Relaxed surfaces of Ni5CuZn2N (P4/mmm)

Miller indices refer to the conventional cell with roughly a = 5.1 Å, c = 3.7 Å. A slab's termination, or an adsorbate's site, needn't be the most stable one. Unless it was free, the lattice is the bulk crystal's, which may come from another functional.

A (201) slab (8 Cu, 8 N, 40 Ni and 16 Zn atoms), relaxed in r2SCAN:
72
Lattice="8.9692 0 0 0 10.2078 0 0 0 22.5339" pbc="T T F"
N 8.845 0 7.268
Zn 5.994 0 8.036
Zn 6.063 5.104 8.012
Ni 1.438 0 8.072
Zn 1.544 2.612 8.059
Zn 1.544 7.596 8.059
Ni 3.857 1.36 8.179
Ni 8.239 1.357 8.156
Cu 6.047 2.573 8.162
Ni 3.857 3.762 8.198
Ni 1.391 5.104 8.218
Ni 3.857 6.446 8.198
Cu 6.047 7.635 8.162
Ni 3.857 8.848 8.179
Ni 8.239 8.851 8.156
Ni 8.249 3.849 8.275
Ni 8.249 6.359 8.275
N 3.025 0 9.064
N 2.998 5.104 9.077
Zn 0.081 0 10.233
Ni 4.536 0 10.216
Ni 2.278 1.298 10.217
Ni 6.83 1.305 10.182
Cu 0.095 2.554 10.233
Zn 4.56 2.553 10.247
Ni 6.821 3.804 10.206
Ni 4.528 5.104 10.238
Ni 6.821 6.404 10.206
Cu 0.095 7.654 10.233
Zn 4.56 7.655 10.247
Ni 2.278 8.91 10.217
Ni 6.83 8.903 10.182
Ni 2.289 3.796 10.25
Zn 0.079 5.104 10.273
Ni 2.289 6.412 10.25
N 6.068 0 11.254
N 6.062 5.104 11.28
Zn 3.081 0 12.261
Ni 7.601 0 12.296
Ni 0.871 1.308 12.284
Ni 5.308 1.3 12.328
Cu 3.065 2.55 12.301
Zn 7.57 2.551 12.287
Ni 0.883 3.806 12.317
Zn 3.08 5.104 12.301
Ni 7.594 5.104 12.317
Ni 0.883 6.402 12.317
Cu 3.065 7.658 12.301
Zn 7.57 7.657 12.287
Ni 0.871 8.9 12.284
Ni 5.308 8.908 12.328
Ni 5.3 3.799 12.352
Ni 5.3 6.409 12.352
N 0.162 0 13.457
N 0.136 5.104 13.47
Ni 1.77 0 14.316
Ni 3.88 1.255 14.259
Ni 8.273 1.342 14.336
Ni 8.273 8.866 14.336
Ni 3.88 8.953 14.259
Cu 6.082 2.531 14.372
Ni 3.89 3.747 14.378
Ni 8.273 3.744 14.354
Ni 3.89 6.46 14.378
Ni 8.273 6.463 14.354
Cu 6.082 7.676 14.372
Zn 6.067 0 14.522
Zn 1.616 2.492 14.474
Ni 1.722 5.104 14.462
Zn 6.135 5.104 14.498
Zn 1.616 7.716 14.474
N 3.284 5.104 15.266

A (201) slab with N added as an adsorbate (8 Cu, 9 N, 40 Ni and 16 Zn atoms), relaxed in r2SCAN with the first 37 atoms held:
73
Lattice="8.9692 0 0 0 10.2078 0 0 0 22.5339" pbc="T T F"
N 8.845 0 6.018
Ni 1.438 0 6.822
Zn 5.994 0 6.786
Zn 1.544 2.612 6.809
Zn 6.063 5.104 6.762
Zn 1.544 7.596 6.809
Ni 3.857 1.36 6.929
Ni 8.239 1.357 6.906
Cu 6.047 2.573 6.912
Ni 3.857 3.762 6.948
Ni 3.857 6.446 6.948
Cu 6.047 7.635 6.912
Ni 3.857 8.848 6.929
Ni 8.239 8.851 6.906
Ni 8.249 3.849 7.025
Ni 1.391 5.104 6.968
Ni 8.249 6.359 7.025
N 3.025 0 7.814
N 2.998 5.104 7.827
Ni 6.83 1.305 8.932
Ni 6.83 8.903 8.932
Zn 0.081 0 8.983
Ni 4.536 0 8.966
Ni 2.278 1.298 8.967
Cu 0.095 2.554 8.983
Zn 4.56 2.553 8.997
Ni 2.289 3.796 9
Ni 6.821 3.804 8.956
Zn 0.079 5.104 9.023
Ni 4.528 5.104 8.988
Ni 2.289 6.412 9
Ni 6.821 6.404 8.956
Cu 0.095 7.654 8.983
Zn 4.56 7.655 8.997
Ni 2.278 8.91 8.967
N 6.068 0 10.004
N 6.062 5.104 10.03
Zn 3.081 0 11.022
Ni 7.599 0 11.036
Ni 0.886 1.302 11.034
Zn 7.572 2.551 11.031
Zn 7.572 7.656 11.031
Ni 0.886 8.906 11.034
Ni 5.307 1.307 11.082
Cu 3.078 2.548 11.063
Ni 0.883 3.803 11.053
Ni 5.294 3.798 11.097
Zn 3.078 5.104 11.051
Ni 7.593 5.104 11.06
Ni 0.883 6.405 11.053
Ni 5.294 6.41 11.097
Cu 3.078 7.659 11.063
Ni 5.307 8.901 11.082
N 0.139 0 12.179
N 0.136 5.104 12.203
Ni 3.916 1.317 13.107
Ni 8.276 1.35 13.081
Cu 6.1 2.551 13.125
Ni 3.905 3.785 13.125
Ni 8.27 3.75 13.092
Ni 3.905 6.423 13.125
Ni 8.27 6.458 13.092
Cu 6.1 7.657 13.125
Ni 3.916 8.89 13.107
Ni 8.276 8.858 13.081
Ni 1.721 0 13.187
Zn 6.15 0 13.245
Zn 1.571 2.551 13.189
Ni 1.72 5.104 13.206
Zn 1.571 7.657 13.189
Zn 6.138 5.104 13.257
N 3.262 0 14.024
N 3.261 5.104 14.049

A (201) slab with O added as an adsorbate (8 Cu, 8 N, 40 Ni, 1 O and 16 Zn atoms), relaxed in r2SCAN with the first 37 atoms held:
73
Lattice="8.9692 0 0 0 10.2078 0 0 0 22.5339" pbc="T T F"
N 8.845 0 6.018
Ni 1.438 0 6.822
Zn 5.994 0 6.786
Zn 1.544 2.612 6.809
Zn 6.063 5.104 6.762
Zn 1.544 7.596 6.809
Ni 3.857 1.36 6.929
Ni 8.239 1.357 6.906
Cu 6.047 2.573 6.912
Ni 3.857 3.762 6.948
Ni 3.857 6.446 6.948
Cu 6.047 7.635 6.912
Ni 3.857 8.848 6.929
Ni 8.239 8.851 6.906
Ni 8.249 3.849 7.025
Ni 1.391 5.104 6.968
Ni 8.249 6.359 7.025
N 3.025 0 7.814
N 2.998 5.104 7.827
Ni 6.83 1.305 8.932
Ni 6.83 8.903 8.932
Zn 0.081 0 8.983
Ni 4.536 0 8.966
Ni 2.278 1.298 8.967
Cu 0.095 2.554 8.983
Zn 4.56 2.553 8.997
Ni 2.289 3.796 9
Ni 6.821 3.804 8.956
Zn 0.079 5.104 9.023
Ni 4.528 5.104 8.988
Ni 2.289 6.412 9
Ni 6.821 6.404 8.956
Cu 0.095 7.654 8.983
Zn 4.56 7.655 8.997
Ni 2.278 8.91 8.967
N 6.068 0 10.004
N 6.062 5.104 10.03
Zn 3.082 0.001 11.037
Ni 7.6 0.001 11.035
Ni 0.882 1.303 11.034
Zn 7.569 2.549 11.028
Zn 7.569 7.659 11.028
Ni 0.881 8.906 11.033
Ni 5.3 1.302 11.083
Cu 3.074 2.546 11.058
Ni 0.883 3.809 11.056
Ni 5.291 3.799 11.093
Zn 3.074 5.105 11.05
Ni 7.593 5.104 11.059
Ni 0.883 6.4 11.056
Ni 5.291 6.409 11.093
Cu 3.074 7.664 11.058
Ni 5.3 8.906 11.083
N 0.165 0.001 12.2
N 0.128 5.105 12.213
Ni 3.895 1.288 13.105
Ni 8.259 1.347 13.071
Cu 6.083 2.548 13.118
Ni 3.892 3.75 13.119
Ni 8.259 3.748 13.094
Ni 3.892 6.461 13.118
Ni 8.259 6.462 13.094
Cu 6.083 7.662 13.118
Ni 3.895 8.923 13.105
Ni 8.259 8.863 13.071
Ni 1.71 0.001 13.17
Zn 6.133 0.001 13.224
Zn 1.563 2.546 13.179
Ni 1.707 5.105 13.225
Zn 1.563 7.664 13.179
Zn 6.129 5.105 13.257
N 3.281 5.106 14.001
O 3.217 0.002 14.194

A (201) slab with O added as an adsorbate (8 Cu, 8 N, 40 Ni, 1 O and 16 Zn atoms), relaxed in r2SCAN with the first 37 atoms held:
73
Lattice="8.9692 0 0 0 10.2078 0 0 0 22.5339" pbc="T T F"
N 8.845 0 6.018
Ni 1.438 0 6.822
Zn 5.994 0 6.786
Zn 1.544 2.612 6.809
Zn 6.063 5.104 6.762
Zn 1.544 7.596 6.809
Ni 3.857 1.36 6.929
Ni 8.239 1.357 6.906
Cu 6.047 2.573 6.912
Ni 3.857 3.762 6.948
Ni 3.857 6.446 6.948
Cu 6.047 7.635 6.912
Ni 3.857 8.848 6.929
Ni 8.239 8.851 6.906
Ni 8.249 3.849 7.025
Ni 1.391 5.104 6.968
Ni 8.249 6.359 7.025
N 3.025 0 7.814
N 2.998 5.104 7.827
Ni 6.83 1.305 8.932
Ni 6.83 8.903 8.932
Zn 0.081 0 8.983
Ni 4.536 0 8.966
Ni 2.278 1.298 8.967
Cu 0.095 2.554 8.983
Zn 4.56 2.553 8.997
Ni 2.289 3.796 9
Ni 6.821 3.804 8.956
Zn 0.079 5.104 9.023
Ni 4.528 5.104 8.988
Ni 2.289 6.412 9
Ni 6.821 6.404 8.956
Cu 0.095 7.654 8.983
Zn 4.56 7.655 8.997
Ni 2.278 8.91 8.967
N 6.068 0 10.004
N 6.062 5.104 10.03
Ni 0.876 1.308 11.032
Zn 7.586 2.549 11.044
Cu 3.085 2.555 11.03
Zn 3.079 5.105 11.049
Zn 7.572 7.657 11.036
Ni 0.861 8.903 11.028
Zn 3.081 10.205 11.004
Ni 7.589 0.03 11.073
Ni 5.33 1.308 11.084
Ni 0.885 3.806 11.069
Ni 5.324 3.795 11.117
Ni 7.587 5.07 11.087
Ni 0.87 6.405 11.059
Ni 5.288 6.415 11.082
Cu 3.056 7.656 11.05
Ni 5.303 8.904 11.064
N 0.168 0.009 12.207
N 0.141 5.097 12.224
Ni 3.879 1.237 12.993
Ni 3.87 8.937 13.001
Ni 3.893 3.77 13.13
Ni 3.904 6.459 13.134
Ni 8.277 6.465 13.107
Cu 6.087 7.68 13.113
Ni 8.272 8.871 13.088
Ni 1.779 10.198 13.063
Ni 8.352 1.325 13.175
Zn 1.709 2.496 13.168
Cu 6.013 2.52 13.189
Ni 8.307 3.778 13.188
Ni 1.736 5.17 13.2
Zn 6.112 5.171 13.198
Zn 1.611 7.72 13.228
Zn 6.038 10.152 13.233
N 3.279 5.112 14.03
O 7.563 2.532 14.292

A (201) slab (8 Cu, 8 N, 40 Ni and 16 Zn atoms), relaxed in HSE06+D4 with the first 37 atoms held:
72
Lattice="8.9692 0 0 0 10.2078 0 0 0 22.5339" pbc="T T F"
N 8.845 0 6.018
Ni 1.438 0 6.822
Zn 5.994 0 6.786
Zn 1.544 2.612 6.809
Zn 6.063 5.104 6.762
Zn 1.544 7.596 6.809
Ni 3.857 1.36 6.929
Ni 8.239 1.357 6.906
Cu 6.047 2.573 6.912
Ni 3.857 3.762 6.948
Ni 3.857 6.446 6.948
Cu 6.047 7.635 6.912
Ni 3.857 8.848 6.929
Ni 8.239 8.851 6.906
Ni 8.249 3.849 7.025
Ni 1.391 5.104 6.968
Ni 8.249 6.359 7.025
N 3.025 0 7.814
N 2.998 5.104 7.827
Ni 6.83 1.305 8.932
Ni 6.83 8.903 8.932
Zn 0.081 0 8.983
Ni 4.536 0 8.966
Ni 2.278 1.298 8.967
Cu 0.095 2.554 8.983
Zn 4.56 2.553 8.997
Ni 2.289 3.796 9
Ni 6.821 3.804 8.956
Zn 0.079 5.104 9.023
Ni 4.528 5.104 8.988
Ni 2.289 6.412 9
Ni 6.821 6.404 8.956
Cu 0.095 7.654 8.983
Zn 4.56 7.655 8.997
Ni 2.278 8.91 8.967
N 6.068 0 10.004
N 6.062 5.104 10.03
Zn 3.098 0 10.987
Ni 7.605 0 11.032
Ni 0.872 1.299 11.02
Cu 3.066 2.546 11.028
Zn 7.568 2.551 11.028
Ni 0.882 3.818 11.049
Zn 3.088 5.104 11.02
Ni 0.882 6.39 11.049
Cu 3.066 7.662 11.028
Zn 7.568 7.657 11.028
Ni 0.872 8.909 11.02
Ni 5.323 1.293 11.052
Ni 5.316 3.8 11.069
Ni 7.588 5.104 11.053
Ni 5.316 6.408 11.069
Ni 5.323 8.915 11.052
N 0.168 0 12.154
N 0.129 5.104 12.176
Ni 1.759 0 13.034
Ni 3.89 1.249 12.986
Ni 3.89 8.959 12.986
Ni 8.3 1.318 13.074
Cu 6.076 2.527 13.112
Ni 3.899 3.757 13.1
Ni 8.282 3.771 13.086
Ni 8.282 6.437 13.086
Ni 3.899 6.451 13.1
Cu 6.076 7.68 13.112
Ni 8.3 8.889 13.074
Zn 6.084 0 13.212
Zn 1.612 2.513 13.17
Ni 1.714 5.104 13.174
Zn 6.133 5.104 13.189
Zn 1.612 7.695 13.17
N 3.278 5.104 13.941

A (201) slab with N added as an adsorbate (8 Cu, 9 N, 40 Ni and 16 Zn atoms), relaxed in HSE06+D4 with the first 37 atoms held:
73
Lattice="8.9692 0 0 0 10.2078 0 0 0 22.5339" pbc="T T F"
N 8.845 0 6.018
Ni 1.438 0 6.822
Zn 5.994 0 6.786
Zn 1.544 2.612 6.809
Zn 6.063 5.104 6.762
Zn 1.544 7.596 6.809
Ni 3.857 1.36 6.929
Ni 8.239 1.357 6.906
Cu 6.047 2.573 6.912
Ni 3.857 3.762 6.948
Ni 3.857 6.446 6.948
Cu 6.047 7.635 6.912
Ni 3.857 8.848 6.929
Ni 8.239 8.851 6.906
Ni 8.249 3.849 7.025
Ni 1.391 5.104 6.968
Ni 8.249 6.359 7.025
N 3.025 0 7.814
N 2.998 5.104 7.827
Ni 6.83 1.305 8.932
Ni 6.83 8.903 8.932
Zn 0.081 0 8.983
Ni 4.536 0 8.966
Ni 2.278 1.298 8.967
Cu 0.095 2.554 8.983
Zn 4.56 2.553 8.997
Ni 2.289 3.796 9
Ni 6.821 3.804 8.956
Zn 0.079 5.104 9.023
Ni 4.528 5.104 8.988
Ni 2.289 6.412 9
Ni 6.821 6.404 8.956
Cu 0.095 7.654 8.983
Zn 4.56 7.655 8.997
Ni 2.278 8.91 8.967
N 6.068 0 10.004
N 6.062 5.104 10.03
Zn 3.092 0 10.991
Ni 7.593 0 11.024
Ni 0.888 1.295 11.019
Cu 3.086 2.546 11.034
Zn 7.574 2.55 11.018
Ni 0.891 3.807 11.038
Zn 3.089 5.104 11.02
Ni 7.59 5.104 11.044
Ni 0.891 6.401 11.038
Cu 3.086 7.662 11.034
Zn 7.574 7.658 11.018
Ni 0.888 8.913 11.019
Ni 5.325 1.306 11.054
Ni 5.313 3.8 11.07
Ni 5.313 6.407 11.07
Ni 5.325 8.902 11.054
N 0.146 0 12.128
N 0.142 5.104 12.151
Ni 1.725 0 13.135
Ni 3.937 1.308 13.074
Ni 8.3 1.329 13.054
Cu 6.11 2.549 13.119
Zn 1.597 2.551 13.147
Ni 3.929 3.795 13.093
Ni 8.289 3.771 13.058
Ni 3.929 6.412 13.093
Ni 8.289 6.437 13.058
Zn 1.597 7.656 13.147
Cu 6.11 7.659 13.119
Ni 3.937 8.9 13.074
Ni 8.3 8.879 13.054
Zn 6.163 0 13.181
Ni 1.724 5.104 13.154
Zn 6.157 5.104 13.204
N 3.267 0 13.938
N 3.263 5.104 13.963

A (201) slab with O added as an adsorbate (8 Cu, 8 N, 40 Ni, 1 O and 16 Zn atoms), relaxed in HSE06+D4 with the first 37 atoms held:
73
Lattice="8.9692 0 0 0 10.2078 0 0 0 22.5339" pbc="T T F"
N 8.845 0 6.018
Ni 1.438 0 6.822
Zn 5.994 0 6.786
Zn 1.544 2.612 6.809
Zn 6.063 5.104 6.762
Zn 1.544 7.596 6.809
Ni 3.857 1.36 6.929
Ni 8.239 1.357 6.906
Cu 6.047 2.573 6.912
Ni 3.857 3.762 6.948
Ni 3.857 6.446 6.948
Cu 6.047 7.635 6.912
Ni 3.857 8.848 6.929
Ni 8.239 8.851 6.906
Ni 8.249 3.849 7.025
Ni 1.391 5.104 6.968
Ni 8.249 6.359 7.025
N 3.025 0 7.814
N 2.998 5.104 7.827
Ni 6.83 1.305 8.932
Ni 6.83 8.903 8.932
Zn 0.081 0 8.983
Ni 4.536 0 8.966
Ni 2.278 1.298 8.967
Cu 0.095 2.554 8.983
Zn 4.56 2.553 8.997
Ni 2.289 3.796 9
Ni 6.821 3.804 8.956
Zn 0.079 5.104 9.023
Ni 4.528 5.104 8.988
Ni 2.289 6.412 9
Ni 6.821 6.404 8.956
Cu 0.095 7.654 8.983
Zn 4.56 7.655 8.997
Ni 2.278 8.91 8.967
N 6.068 0 10.004
N 6.062 5.104 10.03
Zn 3.083 0.001 11.009
Ni 7.599 0.001 11.019
Ni 0.879 1.296 11.02
Cu 3.078 2.544 11.032
Zn 7.571 2.546 11.016
Ni 0.891 3.814 11.043
Zn 3.084 5.105 11.02
Ni 7.587 5.104 11.046
Ni 0.891 6.396 11.043
Cu 3.078 7.665 11.032
Zn 7.571 7.663 11.015
Ni 0.879 8.913 11.02
Ni 5.312 1.298 11.055
Ni 5.311 3.796 11.06
Ni 5.312 6.412 11.06
Ni 5.311 8.91 11.055
N 0.167 0.001 12.145
N 0.128 5.105 12.159
Ni 1.699 0.001 13.143
Ni 3.905 1.279 13.081
Ni 8.276 1.32 13.055
Cu 6.086 2.544 13.109
Ni 3.909 3.759 13.075
Ni 8.274 3.766 13.06
Ni 8.274 6.444 13.06
Ni 3.909 6.452 13.075
Cu 6.086 7.665 13.109
Ni 3.905 8.932 13.082
Ni 8.277 8.89 13.055
Zn 6.14 0.001 13.176
Zn 1.576 2.547 13.15
Ni 1.703 5.105 13.171
Zn 6.14 5.105 13.204
Zn 1.576 7.664 13.15
N 3.274 5.106 13.912
O 3.218 0.002 14.12
